Relaxed point defects in BP (P42/mnm)

Each is one defect in a periodic cell, named by the atoms that it adds and removes. Nearby atoms may have rearranged, and its site needn't be the most stable one. Unless it was free, the lattice is the bulk crystal's, which may come from another functional.

One interstitial H atom (B32HP32, charge +1), loosely relaxed in r2SCAN:
65
Lattice="5.5513 5.5513 -6.3932 5.5513 -5.5513 -6.3932 -5.5513 5.5513 -6.3932" pbc="T T T"
B 4.532 4.54 -17.582
P 6.529 4.531 -17.585
P 4.485 6.526 -17.563
P 3.767 3.764 -15.98
B 7.32 3.757 -15.985
B 3.748 7.337 -15.963
P 6.547 4.535 -14.383
B 4.544 4.556 -14.388
P 4.538 6.547 -14.38
H 2.843 1.192 -12.752
P 1.48 1.791 -12.786
B 4.038 1.826 -12.787
P 7.322 1.755 -12.786
B 9.308 1.773 -12.787
B 1.775 3.741 -12.786
B 7.323 3.746 -12.787
P 3.772 3.767 -12.788
P 1.759 7.318 -12.788
B 3.759 7.333 -12.786
B 1.773 9.312 -12.786
B 4.562 -1.001 -11.19
P 6.56 -1.03 -11.191
B 0.92 0.964 -11.155
B 6.584 0.957 -11.175
P 0.998 4.54 -11.184
P 6.544 4.532 -11.192
B -1.001 4.552 -11.19
B 4.541 4.555 -11.186
P -1.018 6.542 -11.19
B 0.981 6.53 -11.194
P 4.536 6.545 -11.192
P 4.601 0.983 -11.149
P 3.773 -1.777 -9.589
B 7.326 -1.804 -9.588
P 1.757 1.762 -9.593
B 3.759 1.781 -9.594
P 7.321 1.768 -9.574
B 1.776 3.747 -9.592
P -1.777 3.774 -9.589
P 3.768 3.766 -9.59
B 7.321 3.759 -9.59
B -1.794 7.331 -9.589
P 1.769 7.318 -9.608
B 3.75 7.337 -9.608
B 4.551 -0.999 -7.991
P 6.551 -1.01 -7.996
B 0.984 0.972 -7.992
P 4.534 0.991 -7.991
B 6.533 0.979 -7.989
P 1.01 4.525 -7.991
B 4.535 4.541 -7.989
P 6.533 4.532 -7.989
B -0.989 4.552 -7.99
P -0.955 6.536 -8.031
B 1.03 6.512 -8.005
P 4.49 6.529 -8.009
P 3.773 -1.784 -6.394
P 1.76 1.751 -6.392
B 3.756 1.769 -6.394
B 1.777 3.737 -6.395
P -1.777 3.775 -6.394
P 3.766 3.754 -6.393
B 0.981 0.969 -4.795
P 1.757 1.763 -3.197
B 0.929 0.965 -1.632

One interstitial H atom (B32HP32, charge -1), loosely relaxed in r2SCAN:
65
Lattice="5.5513 5.5513 -6.3932 5.5513 -5.5513 -6.3932 -5.5513 5.5513 -6.3932" pbc="T T T"
P 6.479 4.489 -17.581
B 4.497 4.643 -17.582
P 4.454 6.627 -17.581
B 7.288 3.72 -15.986
P 3.748 3.815 -15.986
B 3.703 7.363 -15.973
P 6.522 4.541 -14.391
B 4.527 4.602 -14.389
P 1.834 1.75 -12.804
B 3.822 1.843 -12.825
P 7.287 1.772 -12.811
B 9.255 1.813 -12.797
B 1.754 3.738 -12.779
P 3.76 3.816 -12.792
B 7.284 3.761 -12.788
P 1.773 7.297 -12.791
B 1.736 9.273 -12.784
B 4.558 -0.963 -11.187
P 6.556 -0.996 -11.188
H 2.715 0.269 -11.189
B 1.585 0.734 -11.189
P 4.554 1.025 -11.188
B 6.552 0.993 -11.188
P 0.965 4.524 -11.188
P 6.518 4.55 -11.188
B -1.03 4.585 -11.189
B 4.528 4.597 -11.188
B 0.996 6.517 -11.189
P -1.01 6.578 -11.188
P 3.747 -1.751 -9.595
B 7.313 -1.791 -9.584
P 1.833 1.749 -9.572
B 3.821 1.841 -9.551
P 7.286 1.773 -9.566
B 1.754 3.737 -9.598
P -1.819 3.797 -9.594
P 3.761 3.814 -9.583
B 7.285 3.761 -9.588
P 1.773 7.295 -9.586
B -1.787 7.371 -9.597
B 4.514 -0.968 -7.989
P 6.521 -1.023 -7.988
P -1.01 1.036 -8.007
B 0.998 0.981 -8
P 4.556 1.028 -7.968
B 6.53 0.964 -7.975
P 0.97 4.528 -7.996
P 6.522 4.542 -7.987
B -1.037 4.583 -7.995
B 4.527 4.603 -7.988
B 0.978 6.515 -8.008
P -0.995 6.579 -8.014
P 3.731 -1.753 -6.39
B -1.78 1.809 -6.397
P 1.766 1.77 -6.392
B 3.765 1.82 -6.386
P -1.804 3.802 -6.387
B 1.761 3.76 -6.399
P 3.748 3.815 -6.391
P -1.007 1.031 -4.796
B 0.988 0.989 -4.795
B -1.781 1.808 -3.194
P 1.766 1.77 -3.197
P -1.01 1.037 -1.582
B 0.998 0.982 -1.589

One interstitial H atom (B64HP64, atomic moments summing to 0.5 μB), loosely relaxed in r2SCAN:
129
Lattice="0 0 -12.7863 0 11.1027 -6.3932 11.1027 0 -6.3932" pbc="T T T"
B 10.102 10.084 -23.972
P 9.333 9.307 -22.371
B 10.127 4.553 -20.774
P 10.101 6.544 -20.776
B 4.59 10.117 -20.773
P 6.58 10.083 -20.779
B 10.125 10.106 -20.78
P 9.344 3.749 -19.179
B 7.347 3.763 -19.18
B 3.764 7.348 -19.18
P 7.332 7.318 -19.18
B 9.32 7.328 -19.18
B 1.796 9.342 -19.179
P 3.786 9.344 -19.179
B 7.358 9.303 -19.179
P 9.344 9.321 -19.179
P 10.036 0.965 -17.552
P 6.558 4.548 -17.583
B 4.569 4.563 -17.581
B 10.128 4.552 -17.585
B 6.543 6.538 -17.582
P 10.101 6.544 -17.583
P 4.552 6.556 -17.584
P 0.994 10.123 -17.589
B 4.59 10.118 -17.585
P 6.58 10.083 -17.579
B 10.125 10.106 -17.578
B 3.77 1.792 -15.968
P 7.337 1.775 -15.988
B 9.3 1.78 -15.975
B 1.795 3.781 -15.981
P 3.782 3.781 -15.984
B 7.341 3.765 -15.982
P 9.337 3.77 -15.986
P 1.775 7.345 -15.989
B 3.765 7.342 -15.986
P 7.326 7.313 -15.979
B 9.313 7.319 -15.986
B 1.795 9.339 -15.993
P 3.787 9.336 -15.989
B 7.345 9.302 -15.976
P 9.333 9.306 -15.988
P 4.641 1.001 -14.41
B 6.601 0.965 -14.408
P 10.106 0.997 -14.387
P 6.553 4.542 -14.382
P 1.014 4.58 -14.389
B 4.56 4.557 -14.38
B 10.122 4.553 -14.385
B 6.536 6.533 -14.383
P 10.1 6.543 -14.385
B 0.987 6.564 -14.39
P 4.546 6.55 -14.384
P 1.013 10.114 -14.389
B 4.566 10.115 -14.387
P 6.555 10.099 -14.384
B 10.102 10.084 -14.387
H 2.881 1.344 -12.786
B 4.048 1.804 -12.786
P 7.349 1.757 -12.786
B 9.332 1.781 -12.786
P 1.291 1.932 -12.787
P 3.792 3.74 -12.786
B 1.792 3.789 -12.786
B 7.342 3.752 -12.786
P 9.334 3.771 -12.786
P 1.773 7.343 -12.787
B 3.764 7.34 -12.787
P 7.32 7.318 -12.787
B 9.31 7.32 -12.787
B 1.796 9.333 -12.786
P 3.784 9.332 -12.786
B 7.338 9.311 -12.786
P 9.323 9.305 -12.786
B 0.901 1.01 -11.161
P 4.642 1.002 -11.163
B 6.601 0.965 -11.165
P 10.107 0.997 -11.186
P 6.553 4.542 -11.19
P 1.014 4.58 -11.183
B 4.56 4.557 -11.191
B 10.122 4.554 -11.186
B 6.536 6.533 -11.191
P 10.1 6.543 -11.188
B 0.988 6.565 -11.183
P 4.546 6.55 -11.189
P 1.013 10.114 -11.184
B 4.566 10.115 -11.185
P 6.555 10.1 -11.188
P 1.768 1.792 -9.605
B 3.77 1.792 -9.606
P 7.337 1.774 -9.586
B 9.3 1.78 -9.599
B 1.796 3.781 -9.591
P 3.782 3.781 -9.589
B 7.341 3.764 -9.59
P 9.337 3.77 -9.586
P 1.774 7.345 -9.584
B 3.765 7.342 -9.588
P 7.326 7.314 -9.594
B 9.313 7.319 -9.587
B 1.795 9.339 -9.579
P 3.787 9.336 -9.583
B 7.345 9.302 -9.596
B 0.994 1.002 -7.997
P 4.545 1.003 -7.997
B 6.535 0.989 -7.995
P 10.035 0.965 -8.021
P 6.558 4.548 -7.99
P 1.009 4.56 -7.992
B 4.569 4.563 -7.991
B 6.543 6.538 -7.991
B 0.988 6.553 -7.99
P 4.552 6.556 -7.989
P 0.994 10.123 -7.983
P 1.776 1.789 -6.393
B 3.766 1.791 -6.394
P 7.311 1.771 -6.394
B 9.296 1.755 -6.394
B 1.795 3.779 -6.393
P 3.783 3.782 -6.393
P 1.773 7.345 -6.393
B 0.994 1.003 -4.791
P 4.544 1.003 -4.79
B 6.535 0.99 -4.793
P 1.009 4.56 -4.794
B 0.988 6.553 -4.798
P 1.767 1.792 -3.182
B 0.9 1.012 -1.626
